Relaxed structures: La2RuZn4

Films of La2RuZn4 with (100) faces were cut to different thicknesses. Each has the bulk's composition, and bare surfaces. Indices refer to the conventional cell of the ordered crystal (P4/nmm). The in-plane lattice was held at the bulk's, and all atoms relaxed.

La2RuZn4 (P4/nmm), relaxed in PBEsol (Quantum ESPRESSO):
{"group": "P4/nmm", "origin": 2, "cell": {"a": 7.062, "c": 5.398}, "sites": [["La", "2a", 0.25, 0.75, 0], ["La", "2c", 0.25, 0.25, 0.782], ["Ru", "2b", 0.25, 0.75, 0.5], ["Zn", "8j", 0.0677, 0.0677, 0.309]]}

The (100) surface of La2RuZn4 (P4/nmm), 3.5 Å film, relaxed in r2SCAN (VASP):
7
Lattice="7.1534 0 0 0 5.4469 0 0 0 15.5787" pbc="T T F"
Zn 1.464 2.116 6.536
Zn 5.689 2.116 6.536
Ru 3.577 1.383 7.789
La 3.577 4.365 7.789
La 0 4.948 7.789
Zn 1.464 2.116 9.043
Zn 5.689 2.116 9.043

The (100) surface of La2RuZn4 (P4/nmm), 3.5 Å film, relaxed in PBEsol (Quantum ESPRESSO):
7
Lattice="7.0622 0 0 0 5.3977 0 0 0 15.5787" pbc="T T F"
Zn 1.429 2.101 6.538
Zn 5.634 2.101 6.538
Ru 3.531 1.356 7.789
La 3.531 4.303 7.789
La 0 4.923 7.789
Zn 1.429 2.101 9.041
Zn 5.634 2.101 9.041

The (100) surface of La2RuZn4 (P4/nmm), 7.1 Å film, relaxed in r2SCAN (VASP):
14
Lattice="7.1534 0 0 0 5.4469 0 0 0 19.1155" pbc="T T F"
Zn 1.415 2.209 6.523
Zn 5.738 2.209 6.523
La 3.577 5.064 7.236
Ru 3.577 2.698 7.938
La 0 4.24 8.198
Zn 1.3 1.536 9.048
Zn 5.853 1.536 9.048
Zn 2.276 3.911 10.068
Zn 4.877 3.911 10.068
La 3.577 1.207 10.918
Ru 0 2.749 11.178
La 0 0.383 11.879
Zn 2.161 3.238 12.592
Zn 4.992 3.238 12.592

The (100) surface of La2RuZn4 (P4/nmm), 7.1 Å film, relaxed in PBEsol (Quantum ESPRESSO):
14
Lattice="7.0622 0 0 0 5.3977 0 0 0 19.1155" pbc="T T F"
Zn 1.395 2.131 6.565
Zn 5.667 2.131 6.565
La 3.531 5.055 7.295
Ru 3.531 2.639 7.97
La 0 4.231 8.153
Zn 1.291 1.523 9.078
Zn 5.771 1.523 9.078
Zn 2.24 3.875 10.037
Zn 4.822 3.875 10.037
La 3.531 1.166 10.962
Ru 0 2.758 11.145
La 0 0.343 11.82
Zn 2.136 3.266 12.55
Zn 4.926 3.266 12.55

The (100) surface of La2RuZn4 (P4/nmm), 10.6 Å film, relaxed in r2SCAN (VASP):
21
Lattice="7.1534 0 0 0 5.4469 0 0 0 22.6523" pbc="T T F"
Zn 1.438 2.1 6.491
Zn 5.716 2.1 6.491
La 3.577 5.095 7.355
Ru 3.577 2.671 7.904
La 0 4.218 7.997
Zn 1.361 1.545 9.049
Zn 5.793 1.545 9.049
Zn 2.286 3.72 10.034
Zn 4.867 3.72 10.034
La 3.577 1.129 11.326
Ru 0 2.736 11.326
La 0 5.446 11.326
Zn 2.286 3.72 12.618
Zn 4.867 3.72 12.618
Zn 1.361 1.545 13.604
Zn 5.793 1.545 13.604
Ru 3.577 2.671 14.748
La 0 4.218 14.656
La 3.577 5.095 15.298
Zn 1.438 2.1 16.161
Zn 5.716 2.1 16.161

The (100) surface of La2RuZn4 (P4/nmm), 10.6 Å film, relaxed in PBEsol (Quantum ESPRESSO):
21
Lattice="7.0622 0 0 0 5.3977 0 0 0 22.6523" pbc="T T F"
Zn 1.401 2.04 6.547
Zn 5.661 2.04 6.547
La 3.531 5.082 7.408
Ru 3.531 2.617 7.942
La 0 4.212 8.006
Zn 1.339 1.533 9.086
Zn 5.723 1.533 9.086
Zn 2.254 3.706 10.042
Zn 4.808 3.706 10.042
La 3.531 1.125 11.326
Ru 0 2.716 11.326
La 0 5.389 11.326
Zn 2.254 3.706 12.611
Zn 4.808 3.706 12.611
Zn 1.339 1.533 13.566
Zn 5.723 1.533 13.566
La 0 4.212 14.646
Ru 3.531 2.617 14.71
La 3.531 5.082 15.244
Zn 1.401 2.04 16.106
Zn 5.661 2.04 16.106
